Relaxed crystal structures

Sc6WN8 (Fm-3m), relaxed in r2SCAN:
{"group": "Fm-3m", "cell": {"a": 8.923}, "sites": [["W", "4a", 0, 0, 0], ["Sc", "24d", 0, 0.25, 0.25], ["N", "8c", 0.25, 0.25, 0.25], ["N", "24e", 0.2283, 0, 0]]}

Sc6WN8 (Fm-3m), relaxed in LDA:
{"group": "Fm-3m", "cell": {"a": 8.791}, "sites": [["W", "4a", 0, 0, 0], ["Sc", "24d", 0, 0.25, 0.25], ["N", "8c", 0.25, 0.25, 0.25], ["N", "24e", 0.2299, 0, 0]]}

Mg3Sc5N7 (R3m), relaxed in r2SCAN:
{"group": "R3m", "cell": {"a": 6.361, "c": 15.458}, "sites": [["Mg", "9b", 0.1796, 0.8204, 0.0883], ["Sc", "9b", 0.8243, 0.1757, 0.9113], ["Sc", "3a", 0, 0, 0.2489], ["Sc", "3a", 0, 0, 0.7491], ["N", "3a", 0, 0, 0.5037], ["N", "9b", 0.5022, 0.4978, -0.002], ["N", "9b", 0.4974, 0.5026, 0.5029]]}

Sc6UN8 (Fm-3m), relaxed in r2SCAN:
{"group": "Fm-3m", "cell": {"a": 9.125}, "sites": [["U", "4a", 0, 0, 0], ["Sc", "24d", 0, 0.25, 0.25], ["N", "8c", 0.25, 0.25, 0.25], ["N", "24e", 0.2345, 0, 0]]}

UN2 (P42/mnm), relaxed in r2SCAN:
{"group": "P4_2/mnm", "cell": {"a": 4.929, "c": 3.494}, "sites": [["U", "2a", 0, 0, 0], ["N", "4f", 0.3188, 0.3188, 0]]}

Sc8WN10 (C2/m), relaxed in r2SCAN:
{"group": "C2/m", "cell": {"a": 5.497, "b": 15.529, "c": 5.497, "beta": 109.86}, "sites": [["W", "2d", 0, 0.5, 0.5], ["Sc", "4g", 0, 0.1937, 0], ["Sc", "4g", 0, 0.4018, 0], ["Sc", "4h", 0, 0.2989, 0.5], ["Sc", "4h", 0, 0.0973, 0.5], ["N", "4i", 0.278, 0, 0.7222], ["N", "8j", 0.2728, 0.098, 0.2732], ["N", "8j", 0.2464, 0.1984, 0.7549]]}

Sc3Zr4N8 (C2/m), relaxed in r2SCAN:
{"group": "C2/m", "cell": {"a": 11.137, "b": 6.463, "c": 5.529, "beta": 109.82}, "sites": [["Sc", "2b", 0, 0.5, 0], ["Sc", "4e", 0.25, 0.25, 0], ["Zr", "4h", 0, 0.2425, 0.5], ["Zr", "4i", 0.2437, 0, 0.4827], ["N", "4i", 0.1279, 0, 0.7268], ["N", "4i", 0.6256, 0, 0.757], ["N", "8j", 0.1305, 0.2656, 0.267]]}

Sc5Ta2N8 (C2/m), relaxed in r2SCAN:
{"group": "C2/m", "cell": {"a": 10.976, "b": 6.252, "c": 5.47, "beta": 109.92}, "sites": [["Sc", "2b", 0, 0.5, 0], ["Sc", "4e", 0.25, 0.25, 0], ["Sc", "4h", 0, 0.2461, 0.5], ["Ta", "4i", 0.2396, 0, 0.4841], ["N", "4i", 0.1346, 0, 0.7218], ["N", "4i", 0.6272, 0, 0.752], ["N", "8j", 0.136, 0.2604, 0.2722]]}

In2W6N9 (P-62m), relaxed in r2SCAN:
{"group": "P-62m", "cell": {"a": 4.984, "c": 11.04}, "sites": [["In", "2e", 0, 0, 0.3743], ["W", "6i", 0.6638, 0, 0.1289], ["N", "3f", 0.3294, 0, 0], ["N", "6i", 0.328, 0, 0.2404]]}

Sc5Ta3N10 (C2/m), relaxed in r2SCAN:
{"group": "C2/m", "cell": {"a": 5.412, "b": 15.547, "c": 5.495, "beta": 109.54}, "sites": [["Ta", "2a", 0, 0, 0], ["Ta", "4g", 0, 0.3979, 0], ["Sc", "4g", 0, 0.1977, 0], ["Sc", "4h", 0, 0.2964, 0.5], ["Sc", "2d", 0, 0.5, 0.5], ["N", "4i", 0.2675, 0, 0.7935], ["N", "8j", 0.2597, 0.095, 0.2256], ["N", "8j", 0.2765, 0.202, 0.7647]]}

Sc6WN8 (R3m), relaxed in r2SCAN:
{"group": "R3m", "cell": {"a": 6.312, "c": 15.457}, "sites": [["W", "3a", 0, 0, 0.0097], ["Sc", "9b", 0.5009, 0.4991, 0.0047], ["Sc", "9b", 0.4985, 0.5015, 0.507], ["N", "3a", 0, 0, 0.2558], ["N", "3a", 0, 0, 0.7557], ["N", "9b", 0.1517, 0.8483, 0.0809], ["N", "9b", 0.8471, 0.1529, 0.9287]]}

Sc5Ta2N8 (Immm), relaxed in r2SCAN:
{"group": "Immm", "cell": {"a": 6.229, "b": 6.315, "c": 8.936}, "sites": [["Ta", "2a", 0, 0, 0], ["Ta", "2b", 0.5, 0, 0], ["Sc", "2d", 0, 0.5, 0], ["Sc", "8k", 0.25, 0.25, 0.25], ["N", "4i", 0, 0, 0.2312], ["N", "4j", 0.5, 0, 0.2435], ["N", "8n", 0.2456, 0.2288, 0]]}

Sc5Ta2N8 (Cmcm), relaxed in r2SCAN:
{"group": "Cmcm", "cell": {"a": 3.087, "b": 10.358, "c": 20.947}, "sites": [["Sc", "8f", 0, 0.1367, 0.0313], ["Sc", "8f", 0, 0.4105, 0.0992], ["Ta", "8f", 0, 0.6767, 0.1659], ["Sc", "4c", 0, 0.9276, 0.25], ["N", "4b", 0, 0.5, 0], ["N", "8f", 0, 0.7703, 0.0671], ["N", "8f", 0, 0.0512, 0.13], ["N", "8f", 0, 0.307, 0.1879], ["N", "4c", 0, 0.5838, 0.25]]}
